Relaxed structures from a DFT study of AlH2Cl adsorbed on Al/Co-terminated CoAl(110)

They can include metastable forms and reference structures, such as a clean host or a free molecule. Learned potentials proposed many of the starting structures, and made any amorphous part.

A slab (Al33ClCo32H2), relaxed in rev-vdW-DF2 with the first 32 atoms held:
68
Lattice="9.8332 0 0 -3.2777 9.2708 0 0 0 22.5" pbc="T T F"
Al 0 0 6
Co 2.458 0 6
Al 4.917 0 6
Co 7.375 0 6
Co -0.819 2.318 6
Al 1.639 2.318 6
Co 4.097 2.318 6
Al 6.555 2.318 6
Al -1.639 4.635 6
Co 0.819 4.635 6
Al 3.278 4.635 6
Co 5.736 4.635 6
Co -2.458 6.953 6
Al 0 6.953 6
Co 2.458 6.953 6
Al 4.917 6.953 6
Co 0.819 1.159 8.007
Al 3.278 1.159 8.007
Co 5.736 1.159 8.007
Al 8.194 1.159 8.007
Al 0 3.477 8.007
Co 2.458 3.477 8.007
Al 4.917 3.477 8.007
Co 7.375 3.477 8.007
Co -0.819 5.794 8.007
Al 1.639 5.794 8.007
Co 4.097 5.794 8.007
Al 6.555 5.794 8.007
Al -1.639 8.112 8.007
Co 0.819 8.112 8.007
Al 3.278 8.112 8.007
Co 5.736 8.112 8.007
Co 7.355 0.01 10.008
Al 1.639 2.318 10.006
Co 4.114 2.302 10.008
Al 6.556 2.318 10.034
Co 8.997 2.333 10.008
Al -1.634 4.642 10.026
Co 0.812 4.637 9.996
Al 3.27 4.641 10.009
Co 5.756 4.625 10.008
Co -2.454 6.947 9.996
Al 0 6.953 10.026
Co 2.454 6.959 9.996
Al 4.917 6.953 10.006
Al -3.269 9.265 10.009
Co -0.812 9.269 9.996
Al 1.634 9.264 10.026
Co 0.844 1.158 11.928
Co 2.435 3.477 11.928
Co 4.089 5.816 11.928
Co 5.745 8.089 11.928
Al 8.265 1.109 12.043
Al 4.848 3.525 12.045
Co -0.817 5.797 11.955
Co 0.818 8.108 11.955
Co 5.726 1.142 12.08
Al 3.262 1.178 12.122
Al 0.018 3.457 12.122
Co 7.388 3.493 12.079
Al 1.644 5.791 12.145
Al 6.532 5.803 12.122
Al -1.643 8.115 12.145
Al 3.302 8.102 12.122
H 5.418 0.707 13.516
H 7.696 3.931 13.514
Al 6.561 2.315 13.895
Cl 6.577 2.305 15.992

A slab (Al33ClCo32H2), relaxed in rev-vdW-DF2 with the first 32 atoms held:
68
Lattice="9.8332 0 0 -3.2777 9.2708 0 0 0 22.5" pbc="T T F"
Al 0 0 6
Co 2.458 0 6
Al 4.917 0 6
Co 7.375 0 6
Co -0.819 2.318 6
Al 1.639 2.318 6
Co 4.097 2.318 6
Al 6.555 2.318 6
Al -1.639 4.635 6
Co 0.819 4.635 6
Al 3.278 4.635 6
Co 5.736 4.635 6
Co -2.458 6.953 6
Al 0 6.953 6
Co 2.458 6.953 6
Al 4.917 6.953 6
Co 0.819 1.159 8.007
Al 3.278 1.159 8.007
Co 5.736 1.159 8.007
Al 8.194 1.159 8.007
Al 0 3.477 8.007
Co 2.458 3.477 8.007
Al 4.917 3.477 8.007
Co 7.375 3.477 8.007
Co -0.819 5.794 8.007
Al 1.639 5.794 8.007
Co 4.097 5.794 8.007
Al 6.555 5.794 8.007
Al -1.639 8.112 8.007
Co 0.819 8.112 8.007
Al 3.278 8.112 8.007
Co 5.736 8.112 8.007
Co 7.382 -0.001 10
Co -0.814 2.325 10.018
Al 1.637 2.314 10.031
Co 4.082 2.328 10.006
Al 6.554 2.312 9.999
Co 0.822 4.617 10.031
Al 3.279 4.641 10.019
Co 5.727 4.638 9.993
Al 8.186 4.641 10.015
Co 2.466 6.947 9.998
Co -2.458 6.96 9.997
Al 0.005 6.955 10.001
Al 4.922 6.957 10.022
Co -0.817 9.266 9.989
Al 1.645 9.267 10.014
Al 6.554 9.268 10.009
Co 5.763 1.16 11.928
Co 7.329 3.463 11.911
Co -0.818 5.838 11.916
Co 4.112 5.798 11.938
Co 0.833 8.086 11.933
Co 5.756 8.125 11.947
Co 0.843 1.154 11.953
Co 2.505 3.47 12.03
Al 3.315 1.115 12.094
Al 4.923 3.455 12.136
Al 1.635 5.781 12.112
Al 6.566 5.797 12.125
Al 3.289 8.118 12.139
Al 8.222 1.165 12.162
Al -0.097 3.522 12.216
Al -1.625 8.138 12.174
H 2.527 3.944 13.489
Al 1.444 2.371 13.93
H 0.07 3.431 14.027
Cl 2.079 1.817 15.866
